Relaxed structures from a DFT study of Si on C's site next to a vacancy of C in C (Fd-3m)

They can include metastable forms and reference structures, such as a clean host or a free molecule. Learned potentials proposed many of the starting structures, and made any amorphous part.

A periodic cell (C254Si, charge -1, net moment 1 μB), relaxed in DD-r2SCAN (17.3% exact exchange):
255
Lattice="-7.0916 7.0916 7.0916 7.0916 -7.0916 7.0916 7.0916 7.0916 -7.0916" pbc="T T T"
C 7.093 7.073 -7.07
C 6.204 6.194 -6.192
C 7.089 5.314 -5.312
C 5.316 7.089 -5.313
C 6.204 4.429 -4.427
C 9.729 4.451 -4.434
C 4.43 6.203 -4.429
C 7.971 6.21 -4.43
C 6.202 7.979 -4.43
C 4.432 9.748 -4.43
C 7.09 3.545 -3.543
C 5.316 5.318 -3.542
C 8.852 5.33 -3.545
C 7.086 7.095 -3.545
C 5.317 8.864 -3.544
C 3.548 10.633 -3.545
C 6.204 2.66 -2.658
C 9.744 2.662 -2.651
C 4.429 4.431 -2.657
C 7.972 4.435 -2.657
C 6.201 6.206 -2.657
C 4.43 7.976 -2.657
C 2.659 9.748 -2.657
C 7.089 1.776 -1.773
C 5.316 3.548 -1.771
C 8.858 3.549 -1.768
C 3.539 5.316 -1.771
C 7.088 5.32 -1.771
C 5.316 7.092 -1.77
C 3.545 8.862 -1.77
C 1.773 10.635 -1.772
C 10.605 1.764 -1.727
C 6.204 0.891 -0.889
C 9.726 0.887 -0.862
C 4.429 2.662 -0.886
C 7.971 2.661 -0.882
C 11.478 2.668 -0.855
C 2.646 4.425 -0.893
C 6.202 4.436 -0.882
C 9.74 4.437 -0.88
C 4.43 6.208 -0.88
C 2.661 7.976 -0.88
C 0.888 9.748 -0.884
C 0.89 13.29 -0.882
C 3.547 0.002 -0.001
C 7.088 0.007 -0.004
C 10.631 -0.005 0.011
C 1.766 1.767 -0.006
C 5.316 1.776 0
C 8.848 1.772 0.016
C 12.401 1.77 0.007
C 3.539 3.548 -0.002
C 7.087 3.548 0.003
C 10.613 3.546 0.024
C 1.769 5.314 -0.004
C 5.319 5.326 0.007
C 8.86 5.32 0.002
C 3.552 7.099 0.013
C 1.777 8.864 0.005
C 0 10.635 0.001
C 1.774 12.407 0.002
C 2.657 -0.883 0.885
C 6.205 -0.875 0.874
C 9.749 -0.888 0.891
C 0.885 0.883 0.89
C 4.431 0.889 0.886
C 7.969 0.889 0.893
C 11.519 0.883 0.893
C 2.654 2.66 0.882
C 6.201 2.662 0.889
C 9.735 2.66 0.902
C 0.879 4.425 0.874
C 4.431 4.44 0.89
C 7.974 4.432 0.89
C 2.663 6.209 0.891
C 6.21 6.217 0.896
C 0.892 7.976 0.889
C 4.448 7.994 0.908
C -0.885 9.748 0.887
C 2.665 9.757 0.893
C 0.884 11.522 0.888
C 3.541 -1.766 1.769
C 10.638 -1.775 1.776
C 1.771 0.002 1.775
C 5.316 0.003 1.771
C 8.861 0 1.777
C -0.003 1.773 1.773
C 3.543 1.775 1.771
C 7.085 1.773 1.778
C 10.632 1.771 1.779
C 1.771 3.548 1.767
C 8.857 3.544 1.782
C 5.316 3.55 1.775
C 0.001 5.316 1.767
C 3.553 5.335 1.781
C 7.095 5.319 1.775
C 1.785 7.099 1.78
C 5.346 7.129 1.805
C 0.002 8.862 1.773
C 3.574 8.888 1.802
C -1.772 10.633 1.776
C 1.769 10.641 1.774
C 4.429 -0.885 2.657
C 7.975 -0.886 2.656
C 2.658 0.889 2.659
C 6.202 0.886 2.661
C 9.748 0.885 2.663
C 0.886 2.662 2.657
C 4.431 2.662 2.658
C 7.972 2.659 2.666
C -0.885 4.432 2.657
C 2.662 4.441 2.658
C 6.205 4.436 2.662
C 9.755 4.425 2.663
C -2.657 6.203 2.658
C 0.892 6.208 2.658
C 4.449 6.234 2.677
C -0.885 7.976 2.658
C 2.68 7.995 2.676
C -2.658 9.748 2.66
C 0.887 9.751 2.662
C 3.52 -3.51 3.546
C 5.314 -1.776 3.542
C 8.854 -1.785 3.541
C 3.543 0.003 3.544
C 7.088 -0.004 3.546
C 10.633 -0.004 3.549
C 1.772 1.776 3.544
C 5.317 1.773 3.545
C 8.862 1.77 3.55
C 0.001 3.548 3.544
C 7.09 3.546 3.549
C 3.547 3.55 3.544
C -1.77 5.318 3.544
C 1.779 5.326 3.547
C -3.541 7.089 3.544
C 0.002 7.092 3.544
C -1.772 8.864 3.545
C 5.323 5.328 3.551
C 3.577 7.129 3.574
C 1.776 8.87 3.552
C 7.945 -2.697 4.405
C 4.392 -2.639 4.441
C 2.646 -0.875 4.433
C 6.199 -0.896 4.427
C 9.744 -0.894 4.432
C 0.883 0.891 4.432
C 4.433 0.886 4.43
C 7.976 0.882 4.434
C -0.886 2.66 4.431
C 2.661 2.662 4.429
C 6.205 2.659 4.433
C -2.655 4.429 4.432
C 0.89 4.436 4.43
C 4.434 4.436 4.433
C 7.98 4.429 4.434
C -4.421 6.194 4.432
C -0.885 6.206 4.429
C 2.668 6.217 4.438
C 6.209 6.208 4.437
C -2.658 7.979 4.43
C 0.887 7.98 4.433
C 4.427 7.993 4.538
C 5.213 -3.561 5.324
C 8.842 -3.562 5.302
C 3.525 -1.755 5.32
C 7.073 -1.802 5.301
C 1.768 0.007 5.316
C 5.318 -0.004 5.316
C 8.86 -0.008 5.32
C -0.001 1.776 5.317
C 3.55 1.773 5.313
C 7.092 1.77 5.32
C -1.771 3.545 5.317
C 1.775 3.548 5.315
C 5.321 3.546 5.318
C -3.54 5.314 5.317
C 0.001 5.32 5.316
C 3.547 5.319 5.323
C 7.093 5.317 5.321
C -5.298 7.073 5.321
C -1.772 7.095 5.314
C 1.769 7.094 5.324
C -3.547 8.864 5.317
C 5.309 7.07 5.359
C 7.949 -4.456 6.177
C 6.177 -2.697 6.174
C 0.883 -0.884 6.204
C 4.428 -0.886 6.203
C 7.969 -0.903 6.197
C -0.886 0.888 6.206
C 2.665 0.889 6.197
C 6.206 0.882 6.204
C -2.658 2.659 6.206
C 0.89 2.661 6.199
C 4.438 2.659 6.2
C -4.432 4.43 6.204
C -0.885 4.435 6.2
C 2.662 4.432 6.202
C 6.206 4.429 6.208
C -2.658 6.21 6.199
C 0.885 6.207 6.203
C 4.431 6.187 6.226
C 6.205 7.942 6.231
C -4.43 7.974 6.204
C 7.074 -3.562 7.071
C 5.313 -1.785 7.083
C 0.005 0.002 7.089
C 3.549 0 7.089
C 7.092 -0.008 7.088
C -1.768 1.778 7.095
C 1.788 1.772 7.076
C 5.322 1.77 7.09
C -3.545 3.55 7.089
C 0.004 3.549 7.086
C 3.554 3.544 7.085
C -1.773 5.33 7.079
C 1.774 5.32 7.087
C 5.318 5.307 7.104
C 6.199 -4.438 7.975
C 4.426 -2.662 7.982
C 2.663 -0.888 7.977
C 6.204 -0.894 7.972
C 0.91 0.887 7.954
C 4.435 0.885 7.976
C -0.879 2.662 7.972
C 2.674 2.66 7.963
C 0.892 4.437 7.968
C 4.435 4.425 7.983
C -2.662 4.451 7.957
C 0.045 1.764 8.833
C 1.796 3.546 8.841
C -1.774 3.582 8.839
C 0 5.337 8.845
C 5.317 -3.548 8.864
C 3.548 -1.775 8.866
C 1.783 -0.004 8.859
C 5.321 -0.004 8.861
C 3.551 1.771 8.86
C -0.782 0.901 9.746
C 2.665 0.883 9.747
C 0.917 2.668 9.705
C -2.677 2.767 9.733
C 2.662 4.43 9.746
C -0.878 4.453 9.711
C 0.906 -0.905 9.751
C 0.004 3.531 10.532
C 1.785 -1.785 10.637
C 0.039 -0.021 10.629
C 1.779 1.77 10.629
C 3.544 3.544 10.637
Si -1.331 2.216 11.081
C 0.911 0.851 11.525
C 2.655 2.654 11.519
C 0.017 1.665 12.429

A periodic cell (C254Si, charge -2), relaxed in DD-r2SCAN (17.3% exact exchange):
255
Lattice="-7.0916 7.0916 7.0916 7.0916 -7.0916 7.0916 7.0916 7.0916 -7.0916" pbc="T T T"
C 7.089 7.07 -7.069
C 6.205 6.191 -6.19
C 7.087 5.313 -5.31
C 5.315 7.088 -5.314
C 6.203 4.428 -4.426
C 4.43 6.203 -4.429
C 7.969 6.211 -4.429
C 6.201 7.979 -4.431
C 4.432 9.748 -4.431
C 7.09 3.545 -3.542
C 5.315 5.317 -3.542
C 3.541 7.088 -3.542
C 7.085 7.096 -3.545
C 5.317 8.864 -3.545
C 3.549 10.632 -3.545
C 6.203 2.66 -2.658
C 9.749 2.664 -2.654
C 4.427 4.431 -2.657
C 7.972 4.436 -2.657
C 6.2 6.207 -2.656
C 4.429 7.976 -2.656
C 2.66 9.747 -2.656
C 7.09 1.776 -1.773
C 5.315 3.548 -1.771
C 8.86 3.549 -1.77
C 3.537 5.316 -1.77
C 7.087 5.32 -1.771
C 5.316 7.093 -1.768
C 3.546 8.863 -1.768
C 1.773 10.634 -1.771
C 10.61 1.762 -1.729
C 6.203 0.892 -0.891
C 9.728 0.888 -0.864
C 4.427 2.661 -0.887
C 7.972 2.661 -0.883
C 11.479 2.67 -0.86
C 2.642 4.424 -0.895
C 6.201 4.436 -0.882
C 9.74 4.438 -0.881
C 4.429 6.208 -0.878
C 7.974 6.208 -0.887
C 2.661 7.976 -0.878
C 0.889 9.748 -0.882
C 2.661 11.521 -0.887
C 0.891 13.287 -0.881
C 3.545 0.003 -0.002
C 7.087 0.008 -0.005
C 10.631 -0.005 0.01
C 1.761 1.768 -0.011
C 5.315 1.777 -0.001
C 8.849 1.772 0.015
C 12.404 1.768 0.001
C 3.537 3.548 -0.002
C 7.087 3.547 0.002
C 10.615 3.544 0.022
C 1.767 5.314 -0.004
C 5.319 5.326 0.008
C 8.859 5.32 0.002
C 3.553 7.1 0.016
C 1.779 8.866 0.008
C 0 10.634 0.002
C 1.773 12.406 0.002
C 2.657 -0.882 0.886
C 6.205 -0.872 0.872
C 9.748 -0.888 0.891
C 0.883 0.881 0.889
C 4.43 0.89 0.885
C 7.969 0.89 0.893
C 11.52 0.884 0.89
C 2.651 2.658 0.88
C 6.2 2.662 0.888
C 9.735 2.66 0.901
C 0.877 4.424 0.871
C 4.429 4.44 0.89
C 7.974 4.432 0.89
C 2.663 6.209 0.891
C 6.208 6.216 0.898
C 0.893 7.976 0.89
C 4.45 7.997 0.915
C -0.885 9.747 0.888
C 2.669 9.755 0.898
C 0.885 11.521 0.89
C 3.539 -1.763 1.768
C 7.089 -1.751 1.752
C 10.637 -1.776 1.777
C 1.769 0.003 1.774
C 5.315 0.005 1.77
C 8.861 0.001 1.777
C -0.004 1.773 1.77
C 3.541 1.776 1.77
C 7.085 1.773 1.778
C 10.633 1.771 1.778
C 1.769 3.548 1.766
C 5.316 3.55 1.774
C 8.858 3.543 1.782
C 0.001 5.316 1.766
C 3.553 5.335 1.782
C 7.096 5.317 1.775
C -1.771 7.088 1.77
C 1.788 7.1 1.782
C 5.349 7.128 1.81
C 0.003 8.862 1.774
C 3.581 8.896 1.81
C -1.773 10.632 1.778
C 1.77 10.643 1.775
C 2.636 -2.638 2.661
C 4.428 -0.883 2.657
C 7.975 -0.885 2.655
C 2.657 0.89 2.658
C 6.201 0.887 2.661
C 9.748 0.885 2.663
C 0.884 2.661 2.656
C 4.429 2.662 2.658
C 7.972 2.659 2.666
C -0.886 4.431 2.656
C 2.661 4.44 2.658
C 6.204 4.435 2.662
C 9.756 4.424 2.663
C -2.657 6.204 2.658
C 0.893 6.208 2.658
C 4.45 6.233 2.678
C -0.885 7.976 2.658
C 2.686 7.997 2.678
C -2.66 9.748 2.661
C 0.888 9.751 2.662
C 3.519 -3.503 3.536
C 1.757 -1.758 3.545
C 5.313 -1.772 3.541
C 8.852 -1.784 3.542
C 3.541 0.005 3.544
C 7.088 -0.003 3.546
C 1.77 1.777 3.544
C 5.317 1.774 3.545
C 8.862 1.77 3.55
C 0.001 3.548 3.543
C 3.546 3.55 3.544
C 7.09 3.545 3.549
C -1.77 5.317 3.544
C 1.779 5.326 3.547
C -3.542 7.088 3.544
C 0.003 7.093 3.544
C -1.773 8.864 3.545
C 5.324 5.326 3.552
C 3.581 7.128 3.578
C 1.779 8.871 3.552
C 7.94 -2.696 4.401
C 4.388 -2.633 4.443
C 2.644 -0.872 4.434
C 6.198 -0.894 4.427
C 9.743 -0.894 4.432
C 0.881 0.892 4.432
C 4.432 0.887 4.43
C 7.976 0.882 4.435
C -0.887 2.66 4.432
C 2.66 2.662 4.429
C 6.205 2.659 4.434
C -2.655 4.428 4.432
C 0.889 4.436 4.43
C 4.434 4.435 4.433
C 7.98 4.428 4.435
C -4.419 6.191 4.434
C -0.885 6.207 4.429
C 2.669 6.216 4.437
C 6.209 6.204 4.438
C -2.66 7.979 4.43
C 0.888 7.981 4.433
C 4.438 7.985 4.541
C 5.21 -3.553 5.312
C 8.835 -3.564 5.301
C 3.523 -1.751 5.318
C 7.072 -1.801 5.301
C 1.766 0.008 5.316
C 5.317 -0.003 5.317
C 8.861 -0.008 5.321
C -0.002 1.776 5.318
C 3.549 1.773 5.313
C 7.092 1.77 5.321
C -1.771 3.545 5.318
C 1.773 3.547 5.316
C 5.32 3.545 5.318
C -3.539 5.313 5.316
C 0 5.32 5.316
C 3.547 5.317 5.324
C 7.093 5.315 5.322
C -5.298 7.07 5.318
C -1.773 7.096 5.313
C 1.77 7.094 5.324
C -3.55 8.864 5.317
C 5.307 7.066 5.362
C 7.94 -4.464 6.169
C 6.172 -2.696 6.169
C 4.426 -0.885 6.204
C 7.968 -0.902 6.197
C -0.887 0.889 6.209
C 2.664 0.89 6.197
C 6.206 0.882 6.205
C -2.658 2.66 6.209
C 0.889 2.661 6.201
C 4.437 2.659 6.201
C -0.885 4.436 6.201
C 2.661 4.432 6.202
C 6.206 4.428 6.209
C -2.657 6.211 6.197
C 0.885 6.208 6.202
C 4.433 6.183 6.227
C 6.215 7.935 6.232
C -4.432 7.973 6.204
C 7.072 -3.564 7.064
C 5.313 -1.784 7.081
C 0.004 0.002 7.09
C 3.548 0.001 7.089
C 7.093 -0.008 7.089
C -1.768 1.779 7.099
C 1.786 1.772 7.078
C 5.321 1.77 7.091
C 0.002 3.549 7.089
C 3.553 3.543 7.086
C -3.545 3.551 7.09
C -1.775 5.333 7.078
C 1.773 5.32 7.088
C 5.317 5.304 7.107
C 6.198 -4.438 7.971
C 4.426 -2.661 7.98
C 2.662 -0.888 7.977
C 6.203 -0.894 7.971
C 0.907 0.888 7.957
C 4.434 0.885 7.977
C -0.883 2.664 7.978
C 2.673 2.66 7.964
C 0.891 4.438 7.969
C 4.434 4.424 7.984
C -2.659 4.454 7.957
C 0.042 1.762 8.839
C 1.794 3.544 8.843
C -1.785 3.589 8.839
C 5.317 -3.548 8.862
C 3.548 -1.776 8.866
C 1.782 -0.005 8.86
C 3.549 1.771 8.862
C 2.662 0.884 9.749
C 0.911 2.67 9.708
C 2.66 4.43 9.746
C -0.877 4.458 9.708
C 0.907 -0.908 9.753
C -0.78 0.894 9.759
C -2.653 2.767 9.759
C -0.008 3.539 10.53
C 1.786 -1.787 10.637
C 0.042 -0.026 10.627
C 1.772 1.768 10.633
C 3.542 3.543 10.638
Si -1.331 2.216 11.081
C 0.911 0.843 11.535
C 2.651 2.653 11.518
C -0.008 1.665 12.404

A periodic cell (C254Si, charge -1, net moment 1 μB), relaxed in r2SCAN:
255
Lattice="-7.1201 7.1201 7.1201 7.1201 -7.1201 7.1201 7.1201 7.1201 -7.1201" pbc="T T T"
C 7.121 7.101 -7.099
C 6.229 6.218 -6.217
C 7.117 5.336 -5.333
C 5.337 7.117 -5.334
C 9.768 4.469 -4.451
C 6.228 4.446 -4.445
C 4.448 6.228 -4.447
C 8.003 6.234 -4.447
C 6.227 8.01 -4.448
C 4.45 9.787 -4.448
C 7.118 3.56 -3.557
C 5.337 5.339 -3.557
C 8.887 5.352 -3.559
C 7.115 7.124 -3.559
C 5.338 8.899 -3.559
C 3.563 10.675 -3.559
C 6.228 2.671 -2.669
C 9.783 2.673 -2.661
C 4.446 4.449 -2.668
C 8.004 4.453 -2.667
C 6.226 6.231 -2.667
C 4.447 8.008 -2.667
C 2.67 9.787 -2.667
C 7.118 1.783 -1.78
C 5.337 3.562 -1.778
C 8.893 3.563 -1.775
C 3.553 5.337 -1.778
C 7.116 5.342 -1.778
C 5.338 7.121 -1.777
C 3.559 8.898 -1.777
C 1.78 10.677 -1.779
C 10.648 1.77 -1.734
C 6.228 0.895 -0.893
C 9.765 0.89 -0.866
C 4.447 2.672 -0.89
C 8.003 2.672 -0.885
C 11.524 2.679 -0.859
C 2.656 4.443 -0.897
C 6.227 4.454 -0.886
C 9.779 4.454 -0.883
C 4.448 6.233 -0.883
C 2.671 8.008 -0.884
C 0.892 9.788 -0.887
C 0.894 13.343 -0.886
C 3.561 0.002 -0.001
C 7.116 0.007 -0.004
C 10.673 -0.005 0.011
C 1.773 1.774 -0.006
C 5.337 1.783 0
C 8.884 1.779 0.016
C 12.451 1.777 0.007
C 3.553 3.562 -0.002
C 7.116 3.562 0.003
C 10.656 3.56 0.024
C 1.775 5.336 -0.004
C 5.34 5.348 0.007
C 8.895 5.342 0.002
C 3.566 7.127 0.013
C 1.785 8.899 0.005
C 0 10.677 0.001
C 1.781 12.456 0.002
C 2.668 -0.886 0.889
C 6.23 -0.878 0.878
C 9.788 -0.892 0.895
C 0.888 0.886 0.893
C 4.448 0.893 0.889
C 8.001 0.892 0.897
C 11.565 0.887 0.896
C 2.664 2.671 0.885
C 6.226 2.673 0.893
C 9.774 2.671 0.906
C 0.883 4.443 0.877
C 8.006 4.45 0.893
C 4.448 4.458 0.894
C 2.673 6.234 0.894
C 6.235 6.242 0.9
C 0.895 8.008 0.892
C 4.467 8.027 0.912
C -0.888 9.787 0.891
C 2.676 9.796 0.896
C 0.888 11.568 0.892
C 3.555 -1.773 1.776
C 10.681 -1.782 1.783
C 1.778 0.002 1.782
C 5.338 0.003 1.778
C 8.897 0 1.784
C -0.003 1.78 1.78
C 3.557 1.783 1.778
C 7.113 1.78 1.785
C 10.675 1.778 1.787
C 1.777 3.562 1.774
C 5.338 3.565 1.782
C 8.893 3.558 1.789
C 0.001 5.337 1.774
C 7.124 5.34 1.782
C 3.567 5.356 1.788
C 1.793 7.127 1.787
C 5.368 7.158 1.813
C 0.002 8.898 1.78
C 3.589 8.924 1.81
C -1.78 10.675 1.784
C 1.776 10.684 1.782
C 4.447 -0.888 2.668
C 8.007 -0.89 2.666
C 2.669 0.893 2.669
C 6.227 0.89 2.672
C 9.787 0.888 2.674
C 0.889 2.672 2.667
C 4.448 2.673 2.669
C 8.004 2.67 2.676
C -0.889 4.449 2.667
C 9.794 4.443 2.673
C 2.673 4.458 2.669
C 6.23 4.454 2.673
C -2.667 6.228 2.669
C 0.896 6.233 2.669
C 4.468 6.26 2.688
C -0.888 8.008 2.668
C 2.692 8.027 2.688
C -2.669 9.787 2.67
C 0.89 9.79 2.672
C 3.535 -3.524 3.559
C 5.335 -1.782 3.556
C 8.89 -1.792 3.555
C 3.557 0.003 3.559
C 7.117 -0.004 3.56
C 10.675 -0.004 3.563
C 1.779 1.783 3.558
C 5.339 1.78 3.56
C 8.897 1.777 3.564
C 0.001 3.562 3.558
C 3.561 3.565 3.558
C 7.118 3.56 3.563
C -1.777 5.339 3.558
C 1.786 5.348 3.561
C 5.345 5.349 3.566
C -3.555 7.117 3.558
C 0.002 7.121 3.558
C 3.592 7.158 3.589
C -1.78 8.899 3.559
C 1.783 8.906 3.566
C 7.977 -2.708 4.422
C 6.224 -0.899 4.445
C 9.783 -0.898 4.45
C 0.886 0.895 4.449
C 4.451 0.89 4.447
C -0.89 2.671 4.449
C 2.672 2.673 4.447
C -2.666 4.446 4.449
C 0.893 4.454 4.447
C -4.438 6.219 4.449
C -0.888 6.231 4.447
C -2.669 8.011 4.448
C 4.409 -2.649 4.46
C 2.657 -0.878 4.451
C 8.008 0.885 4.452
C 6.23 2.67 4.451
C 8.012 4.447 4.452
C 4.452 4.454 4.451
C 2.679 6.242 4.456
C 6.234 6.232 4.455
C 0.89 8.012 4.451
C 4.445 8.025 4.556
C 5.234 -3.575 5.345
C 8.877 -3.577 5.323
C 3.539 -1.762 5.341
C 7.101 -1.81 5.322
C 1.775 0.007 5.337
C 5.339 -0.004 5.338
C 8.896 -0.009 5.341
C -0.001 1.783 5.339
C 3.565 1.78 5.334
C 7.121 1.777 5.342
C -1.778 3.56 5.339
C 1.782 3.562 5.337
C 5.342 3.56 5.339
C -3.554 5.336 5.338
C 0.001 5.342 5.337
C 3.561 5.34 5.345
C 7.122 5.338 5.343
C -5.32 7.101 5.342
C -1.78 7.124 5.336
C 1.776 7.122 5.346
C -3.561 8.9 5.338
C 5.33 7.099 5.381
C 7.98 -4.474 6.201
C 6.201 -2.708 6.198
C 0.887 -0.888 6.229
C 4.445 -0.89 6.228
C 8.001 -0.906 6.222
C -0.89 0.892 6.231
C 2.676 0.892 6.221
C 6.231 0.885 6.229
C -2.669 2.67 6.231
C 0.894 2.672 6.224
C 4.456 2.67 6.225
C -4.449 4.448 6.229
C 2.672 4.45 6.227
C 6.231 4.447 6.233
C -0.888 4.453 6.225
C -2.668 6.235 6.223
C 0.888 6.232 6.228
C -4.448 8.006 6.229
C 4.449 6.212 6.25
C 6.231 7.974 6.255
C 7.102 -3.577 7.098
C 5.334 -1.792 7.111
C 0.005 0.002 7.117
C 3.563 0 7.117
C 7.121 -0.009 7.117
C -1.775 1.786 7.124
C 1.795 1.779 7.105
C 5.343 1.777 7.118
C -3.559 3.564 7.117
C 0.004 3.563 7.114
C 3.568 3.558 7.114
C 1.781 5.342 7.116
C 5.339 5.328 7.133
C -1.78 5.352 7.108
C 6.224 -4.456 8.007
C 4.444 -2.672 8.014
C 2.674 -0.892 8.009
C 6.229 -0.898 8.004
C 0.913 0.89 7.986
C 4.453 0.888 8.008
C -0.882 2.673 8.003
C 2.685 2.671 7.995
C 4.453 4.443 8.015
C -2.672 4.469 7.989
C 0.896 4.454 8
C 5.339 -3.562 8.9
C 3.562 -1.782 8.902
C 1.79 -0.005 8.894
C 5.342 -0.004 8.896
C 0.045 1.771 8.869
C 3.566 1.778 8.896
C -1.782 3.596 8.875
C 1.803 3.56 8.877
C 0 5.358 8.88
C 0.921 2.679 9.745
C -0.881 4.471 9.75
C 0.909 -0.908 9.79
C -0.785 0.905 9.786
C 2.676 0.887 9.786
C -2.687 2.778 9.774
C 2.673 4.448 9.785
C 0.004 3.545 10.575
C 1.792 -1.792 10.68
C 0.04 -0.021 10.671
C 1.786 1.777 10.672
C 3.559 3.558 10.679
Si -1.336 2.225 11.125
C 0.914 0.854 11.571
C 2.666 2.664 11.565
C 0.015 1.672 12.477
